Relaxed structures: P-3m1 La2O2Se(01-11) on I4/mmm Sr2TiO4(001)

2 cells of La2O2Se(01-11) on 4 of Sr2TiO4(001), with [2-1-10] along [010]; the film is strained by −2.7% and −4.7% in the plane and +2.9% along its normal. The learned potential PET-MAD placed the film on the substrate, for up to three pairs of terminations. DFT then relaxed up to 6 Å on each side of the interface, with the rest of the substrate held and the rest of the film rigid, and the same atoms of each slab alone.

The interface (24 La, 72 O, 12 Se, 24 Sr and 12 Ti atoms), relaxed in r2SCAN+rVV10:
144
Lattice="3.8813 0 0 0 15.5252 0 0 0 50.4" pbc="T T F"
O 3.874 -0.001 7.024
O 3.874 3.88 7.024
O 3.874 7.762 7.024
O 3.874 11.643 7.024
Sr 1.946 1.946 7.191
Sr 1.946 5.828 7.191
Sr 1.946 9.709 7.191
Sr 1.946 13.59 7.191
Ti 0.002 0.004 8.964
O 1.937 0.001 8.978
O 3.878 1.942 8.976
Ti 0.002 3.885 8.964
O 1.937 3.882 8.978
O 3.878 5.823 8.976
Ti 0.002 7.767 8.964
O 1.937 7.764 8.978
O 3.878 9.704 8.976
Ti 0.002 11.648 8.964
O 1.937 11.645 8.978
O 3.878 13.585 8.976
Sr 1.942 1.944 10.823
Sr 1.942 5.825 10.823
Sr 1.942 9.706 10.823
Sr 1.942 13.588 10.823
O 3.876 0.001 10.977
O 3.876 3.882 10.977
O 3.876 7.763 10.977
O 3.876 11.645 10.977
O 1.941 1.941 13.29
O 1.941 5.822 13.29
O 1.941 9.703 13.29
O 1.941 13.585 13.29
Sr 0 0 13.449
Sr 0 3.881 13.449
Sr 0 7.763 13.449
Sr 0 11.644 13.449
O 1.941 0 15.28
O 0 1.941 15.28
Ti 1.941 1.941 15.28
O 1.941 3.881 15.28
O 0 5.822 15.28
Ti 1.941 5.822 15.28
O 1.941 7.763 15.28
O 0 9.703 15.28
Ti 1.941 9.703 15.28
O 1.941 11.644 15.28
O 0 13.585 15.28
Ti 1.941 13.585 15.28
Sr 0 0 17.111
Sr 0 3.881 17.111
Sr 0 7.763 17.111
Sr 0 11.644 17.111
O 1.941 1.941 17.27
O 1.941 5.822 17.27
O 1.941 9.703 17.27
O 1.941 13.585 17.27
O 3.852 3.892 19.578
O 3.76 7.753 19.578
O 0.034 11.652 19.574
O 0.128 15.52 19.577
Sr 1.972 1.944 19.726
Sr 1.904 5.817 19.73
Sr 1.913 9.71 19.724
Sr 1.98 13.581 19.728
O 0.04 1.942 21.547
O 3.847 9.703 21.543
O 1.918 3.896 21.562
Ti 3.88 3.888 21.582
O 3.836 5.825 21.576
O 1.831 7.755 21.552
Ti 3.794 7.756 21.568
Ti 0.005 11.651 21.579
O 1.968 11.658 21.557
O 0.05 13.587 21.571
Ti 0.092 15.518 21.571
O 2.058 15.518 21.551
Sr 2.058 1.943 23.286
Sr 1.827 9.705 23.284
Sr 1.853 5.814 23.368
Sr 2.032 13.574 23.367
O 0.281 0.002 23.546
O 0.081 11.641 23.544
O 3.805 3.88 23.553
O 3.611 7.77 23.551
O 2.721 1.582 25.609
O 1.194 9.35 25.611
La 0.782 0.454 26.23
La 3.135 8.218 26.224
Se 1.108 5.902 26.375
Se 2.811 13.663 26.372
La 2.958 3.618 26.614
La 0.962 11.38 26.627
O 0.928 2.569 27.454
O 2.989 10.331 27.459
O 2.982 7.724 28.662
O 0.938 15.487 28.661
La 1.026 6.649 29.505
La 2.894 14.412 29.507
Se 2.938 4.351 29.66
Se 0.982 12.114 29.665
La 0.974 2.054 29.816
La 2.947 9.814 29.819
O 2.909 0.962 30.653
O 1.012 8.725 30.655
O 0.989 6.162 31.933
O 2.929 13.924 31.933
La 2.929 5.083 32.772
La 0.989 12.846 32.772
Se 0.99 2.788 32.916
Se 2.931 10.551 32.916
La 2.934 0.491 33.063
La 0.993 8.253 33.063
O 2.934 7.176 33.902
O 0.993 14.938 33.902
O 2.929 4.642 35.191
O 0.989 12.405 35.191
La 0.989 3.564 36.029
La 2.929 11.327 36.029
Se 2.931 1.269 36.173
Se 0.99 9.032 36.173
La 2.934 6.734 36.32
La 0.993 14.497 36.32
O 0.993 5.656 37.16
O 2.934 13.419 37.16
O 0.989 3.123 38.448
O 2.929 10.886 38.448
La 2.928 2.026 39.237
La 0.987 9.789 39.237
Se 2.929 7.481 39.387
Se 0.989 15.244 39.387
La 0.99 5.197 39.587
La 2.93 12.959 39.587
O 2.933 4.124 40.42
O 0.992 11.887 40.42
O 2.93 1.516 41.55
O 0.99 9.278 41.55
La 0.987 0.463 42.377
La 2.928 8.226 42.377
La 2.931 3.601 42.798
La 0.99 11.364 42.798
Se 0.989 5.98 42.883
Se 2.929 13.742 42.883
O 0.992 2.498 43.414
O 2.932 10.26 43.414

The strained slab of P-3m1 La2O2Se(01-11) alone (24 La, 24 O and 12 Se atoms), relaxed in r2SCAN+rVV10:
60
Lattice="3.8813 0 0 0 15.5252 0 0 0 32" pbc="T T F"
O 2.936 1.624 7.083
O 0.995 9.386 7.083
La 0.995 0.522 7.716
Se 0.995 5.914 7.678
La 2.936 8.285 7.716
Se 2.936 13.677 7.678
La 2.936 3.648 8.132
La 0.995 11.411 8.132
O 0.995 2.594 8.96
O 2.936 10.356 8.96
O 2.936 7.744 10.106
O 0.996 15.507 10.106
La 0.996 6.665 10.928
La 2.936 14.427 10.928
Se 2.936 4.375 11.143
Se 0.995 12.138 11.143
La 0.996 2.072 11.292
La 2.936 9.834 11.292
O 2.937 0.974 12.103
O 0.996 8.736 12.103
O 0.994 6.192 13.383
O 2.934 13.955 13.383
La 2.935 5.114 14.222
La 0.994 12.877 14.222
Se 0.995 2.819 14.366
Se 2.936 10.582 14.366
La 2.939 0.521 14.513
La 0.999 8.284 14.513
O 2.939 7.206 15.352
O 0.998 14.969 15.352
O 2.934 4.673 16.641
O 0.994 12.435 16.641
La 0.994 3.595 17.479
La 2.935 11.357 17.479
Se 2.936 1.3 17.623
Se 0.995 9.062 17.623
La 2.939 6.765 17.77
La 0.999 14.527 17.77
O 0.998 5.687 18.61
O 2.939 13.45 18.61
O 0.994 3.154 19.898
O 2.934 10.916 19.898
La 2.933 2.057 20.688
La 0.993 9.819 20.688
Se 2.934 7.512 20.837
Se 0.994 15.275 20.837
La 0.995 5.227 21.037
La 2.935 12.99 21.037
O 2.938 4.155 21.87
O 0.997 11.917 21.87
O 2.936 1.546 23
O 0.995 9.309 23
La 0.993 0.494 23.827
La 2.933 8.256 23.827
La 2.936 3.631 24.248
La 0.995 11.394 24.248
Se 0.994 6.01 24.333
Se 2.934 13.773 24.333
O 0.997 2.528 24.864
O 2.938 10.291 24.864
